Relaxed structures from a DFT study of the reaction O-HfI3* + H → O-HfI2* + HI (ligand's removal by a hydrogen atom; following O-H* + HfI4 → O-HfI3* + HI; the grafted Hf is bonded to one O and one OH of the surface) on α-cristobalite SiO2(101) with 4.9 single silanols per nm²

They can include metastable forms and reference structures, such as a clean host or a free molecule. Learned potentials proposed many of the starting structures, and made any amorphous part.

A slab (H15HfI2O64Si32, net moment 1 μB), relaxed in r2SCAN+rVV10 with the first 40 atoms held:
114
Lattice="12.8567 0 0 -2.0524 12.6918 0 0 0 25" pbc="T T F"
H 7.08 2.814 6
H 3.353 5.987 6
H -0.375 9.16 6
H 8.755 12.333 6
H 1.73 0.184 6.474
H 10.859 3.357 6.474
H 7.132 6.53 6.474
H 3.405 9.703 6.474
O 5.86 1.102 7.332
O 2.133 4.275 7.332
O 11.262 7.448 7.332
O 7.535 10.621 7.332
Si 6.589 2.542 7.355
Si 2.862 5.715 7.355
Si -0.866 8.888 7.355
Si 8.264 12.061 7.355
Si 2.254 0.295 7.843
O 9.267 0.518 7.774
Si 11.383 3.467 7.843
O 5.539 3.691 7.774
Si 7.656 6.64 7.843
O 1.812 6.864 7.774
Si 3.929 9.813 7.843
O 10.941 10.037 7.774
O 0 2.816 7.898
O 9.129 5.989 7.898
O 5.402 9.162 7.898
O 1.675 12.335 7.898
Si 5.232 0.017 8.345
O 2.383 1.84 8.29
Si 1.505 3.19 8.345
O 11.512 5.013 8.29
Si 10.634 6.363 8.345
O 7.785 8.186 8.29
Si 6.907 9.536 8.345
O 4.058 11.358 8.29
O 7.806 2.577 8.414
O 4.078 5.75 8.414
O 0.351 8.923 8.414
O 9.481 12.096 8.414
Si 5.38 4.896 8.849
Si 9.103 1.719 8.852
O 10.409 2.67 8.865
O 6.682 5.848 8.863
Si 1.65 8.065 8.853
O 2.953 9.02 8.862
Si 10.78 11.236 8.855
O -0.777 12.196 8.863
O 5.285 0.672 9.82
O 10.654 6.986 9.831
O 6.908 10.189 9.822
O 1.513 3.779 9.851
O 8.888 1.143 10.346
O 5.184 4.338 10.35
O 1.457 7.484 10.346
O 10.588 10.66 10.351
O 1.72 11.665 11.111
Si 4.549 0.382 11.215
O 5.518 8.446 11.202
O 0.024 2.164 11.323
Si 0.841 3.56 11.3
O 9.263 5.269 11.254
Si 10 6.712 11.278
Si 6.271 9.875 11.266
O 3.562 1.609 11.572
O -0.133 4.798 11.63
O 8.953 7.895 11.615
O 5.191 11.02 11.666
Si 9.377 1.299 11.882
Si 5.683 4.53 11.88
Si 1.944 7.71 11.877
Si 11.074 10.831 11.89
O 10.84 0.658 12.083
O 7.149 3.904 12.077
O 3.415 7.084 12.102
O -0.3 10.241 12.103
O 2.074 9.277 12.231
O 9.49 2.846 12.32
O 5.791 6.079 12.313
Si 1.246 10.663 12.326
O -1.694 12.393 12.302
O 5.694 0.362 12.393
Si 12.37 1.069 12.405
O 2.003 3.548 12.439
Si 8.691 4.25 12.391
O 11.163 6.773 12.4
Si 4.956 7.458 12.369
O 7.441 9.919 12.374
Si 3.365 2.738 12.713
Si 4.994 12.203 12.736
O 8.331 0.461 12.799
O 4.61 3.743 12.798
Si -0.366 5.93 12.773
O 0.902 6.93 12.837
Si 8.748 9.037 12.751
O 10.033 10.016 12.822
O 1.589 11.44 13.68
O 8.876 4.965 13.839
O 5.14 8.213 13.803
O -0.271 1.762 13.863
O 3.217 1.906 14.136
O -0.699 5.232 14.2
H 6.018 8.156 14.203
O 8.376 8.35 14.175
O 4.517 11.584 14.197
H 9.718 4.823 14.288
H -0.22 4.436 14.448
H 8.762 7.492 14.382
H 4.609 10.633 14.351
H -0.126 1.192 14.625
Hf 4.567 0.159 14.714
H 2.562 2.129 14.826
I 6.504 2.031 15.499
I 2.653 0.276 16.761

A slab (H15HfI2O64Si32, net moment 1 μB), relaxed in r2SCAN+rVV10 with the first 40 atoms held:
114
Lattice="12.8567 0 0 -2.0524 12.6918 0 0 0 25" pbc="T T F"
H 7.08 2.814 6
H 3.353 5.987 6
H -0.375 9.16 6
H 8.755 12.333 6
H 1.73 0.184 6.474
H 10.859 3.357 6.474
H 7.132 6.53 6.474
H 3.405 9.703 6.474
O 5.86 1.102 7.332
O 2.133 4.275 7.332
O 11.262 7.448 7.332
O 7.535 10.621 7.332
Si 6.589 2.542 7.355
Si 2.862 5.715 7.355
Si -0.866 8.888 7.355
Si 8.264 12.061 7.355
Si 2.254 0.295 7.843
O 9.267 0.518 7.774
Si 11.383 3.467 7.843
O 5.539 3.691 7.774
Si 7.656 6.64 7.843
O 1.812 6.864 7.774
Si 3.929 9.813 7.843
O 10.941 10.037 7.774
O 0 2.816 7.898
O 9.129 5.989 7.898
O 5.402 9.162 7.898
O 1.675 12.335 7.898
Si 5.232 0.017 8.345
O 2.383 1.84 8.29
Si 1.505 3.19 8.345
O 11.512 5.013 8.29
Si 10.634 6.363 8.345
O 7.785 8.186 8.29
Si 6.907 9.536 8.345
O 4.058 11.358 8.29
O 7.806 2.577 8.414
O 4.078 5.75 8.414
O 0.351 8.923 8.414
O 9.481 12.096 8.414
Si 1.644 8.062 8.845
Si 9.106 1.72 8.856
O 10.408 2.674 8.864
Si 5.378 4.896 8.857
O 6.682 5.849 8.863
O 2.952 9.015 8.866
Si 10.783 11.237 8.854
O -0.775 12.197 8.861
O 5.227 0.645 9.839
O 1.526 3.836 9.818
O 10.65 7.006 9.822
O 6.966 10.158 9.83
O 1.398 7.446 10.314
O 8.915 1.159 10.363
O 5.191 4.371 10.374
O 10.615 10.66 10.352
O 0.073 2.158 11.222
O 9.223 5.328 11.244
O 5.465 8.513 11.229
Si 4.558 0.409 11.289
Si 0.848 3.58 11.254
Si 9.992 6.756 11.269
Si 6.303 9.898 11.268
O 1.71 11.694 11.274
O -0.18 4.777 11.588
O 8.966 7.953 11.613
O 5.28 11.118 11.568
O 3.59 1.635 11.677
Si 1.905 7.648 11.833
Si 9.403 1.36 11.898
Si 5.66 4.573 11.914
Si 11.081 10.869 11.893
O 3.382 7.011 11.994
O 10.874 0.755 12.134
O 7.131 3.962 12.143
O 2.055 9.215 12.174
O -0.315 10.239 12.164
O 9.484 2.917 12.305
Si 4.883 7.485 12.333
O -1.653 12.438 12.255
O 5.748 0.374 12.402
Si 12.427 1.123 12.372
O 2.005 3.605 12.377
Si 8.681 4.315 12.396
O 5.76 6.132 12.355
O 11.16 6.78 12.386
O 7.423 9.898 12.425
Si 1.242 10.597 12.385
Si -0.395 5.894 12.746
Si 5.048 12.245 12.689
O 8.357 0.537 12.836
Si 3.338 2.792 12.795
O 0.892 6.874 12.826
Si 8.776 9.064 12.787
O 10.003 10.114 12.823
O 4.607 3.789 12.853
O 4.981 8.33 13.735
O -0.206 1.819 13.827
O 8.888 5.026 13.845
O 1.623 11.175 13.839
H 4.969 10.453 14.078
O 4.701 11.391 14.094
H 0.67 1.723 14.224
O 2.976 2.173 14.245
H 9.783 4.998 14.212
O -0.749 5.172 14.158
O 8.615 8.36 14.229
H -0.368 4.304 14.33
H 8.596 7.398 14.265
H 4.86 7.866 14.567
H 3.703 1.949 14.849
Hf 2.799 11.696 15.284
I 6.026 1.459 15.932
I 1.664 10.74 17.522

A slab (H15HfI2O64Si32, net moment 1 μB), relaxed in r2SCAN+rVV10 with the first 40 atoms held:
114
Lattice="12.8567 0 0 -2.0524 12.6918 0 0 0 25" pbc="T T F"
H 7.08 2.814 6
H 3.353 5.987 6
H -0.375 9.16 6
H 8.755 12.333 6
H 1.73 0.184 6.474
H 10.859 3.357 6.474
H 7.132 6.53 6.474
H 3.405 9.703 6.474
O 5.86 1.102 7.332
O 2.133 4.275 7.332
O 11.262 7.448 7.332
O 7.535 10.621 7.332
Si 6.589 2.542 7.355
Si 2.862 5.715 7.355
Si -0.866 8.888 7.355
Si 8.264 12.061 7.355
Si 2.254 0.294 7.843
O 9.266 0.518 7.774
Si 11.383 3.467 7.843
O 5.539 3.691 7.774
Si 7.656 6.64 7.843
O 1.812 6.864 7.774
Si 3.929 9.813 7.843
O 10.942 10.037 7.774
O 0 2.816 7.898
O 9.129 5.989 7.898
O 5.402 9.162 7.898
O 1.675 12.335 7.898
Si 5.232 0.017 8.345
O 2.383 1.84 8.29
Si 1.505 3.19 8.345
O 11.512 5.013 8.29
Si 10.634 6.363 8.345
O 7.785 8.186 8.29
Si 6.907 9.536 8.345
O 4.058 11.358 8.29
O 7.806 2.577 8.414
O 4.078 5.75 8.414
O 0.351 8.923 8.414
O 9.48 12.096 8.414
Si 1.644 8.062 8.845
Si 9.106 1.72 8.856
O 10.408 2.673 8.865
Si 5.378 4.896 8.857
O 6.681 5.849 8.863
O 2.952 9.015 8.866
Si 10.782 11.237 8.854
O -0.775 12.197 8.862
O 5.228 0.646 9.838
O 1.526 3.837 9.818
O 10.65 7.007 9.822
O 6.966 10.159 9.83
O 1.397 7.447 10.315
O 8.916 1.159 10.364
O 5.19 4.37 10.375
O 10.615 10.661 10.352
O 0.074 2.159 11.222
O 9.223 5.329 11.244
O 5.466 8.514 11.231
Si 4.561 0.411 11.289
Si 0.848 3.582 11.253
Si 9.992 6.757 11.269
Si 6.305 9.899 11.269
O 1.715 11.695 11.276
O -0.18 4.779 11.587
O 8.967 7.954 11.614
O 5.282 11.119 11.57
O 3.591 1.636 11.677
Si 1.905 7.649 11.833
Si 9.404 1.361 11.899
Si 5.66 4.572 11.914
Si 11.081 10.871 11.892
O 3.381 7.011 11.994
O 10.875 0.756 12.136
O 7.131 3.962 12.142
O 2.055 9.216 12.176
O -0.314 10.242 12.163
O 9.484 2.918 12.306
Si 4.883 7.485 12.333
O -1.651 12.44 12.256
O 5.752 0.378 12.401
Si 12.428 1.125 12.373
O 2.006 3.608 12.376
Si 8.681 4.316 12.395
O 5.76 6.132 12.354
O 11.16 6.782 12.385
O 7.424 9.898 12.426
Si 1.243 10.598 12.385
Si -0.396 5.895 12.745
Si 5.049 12.247 12.689
O 8.359 0.538 12.839
Si 3.337 2.794 12.794
O 0.892 6.876 12.827
Si 8.778 9.065 12.788
O 10.005 10.116 12.823
O 4.609 3.788 12.854
O 4.98 8.328 13.736
O -0.205 1.821 13.827
O 8.886 5.027 13.846
O 1.622 11.176 13.84
H 4.974 10.455 14.076
O 4.702 11.392 14.094
H 0.673 1.729 14.221
O 2.971 2.174 14.243
H 9.781 5.004 14.211
O -0.749 5.172 14.158
O 8.623 8.363 14.23
H -0.372 4.302 14.327
H 8.584 7.401 14.266
H 4.833 7.867 14.566
H 3.696 1.947 14.849
Hf 2.797 11.677 15.291
I 6.002 1.446 15.949
I 1.683 10.671 17.517
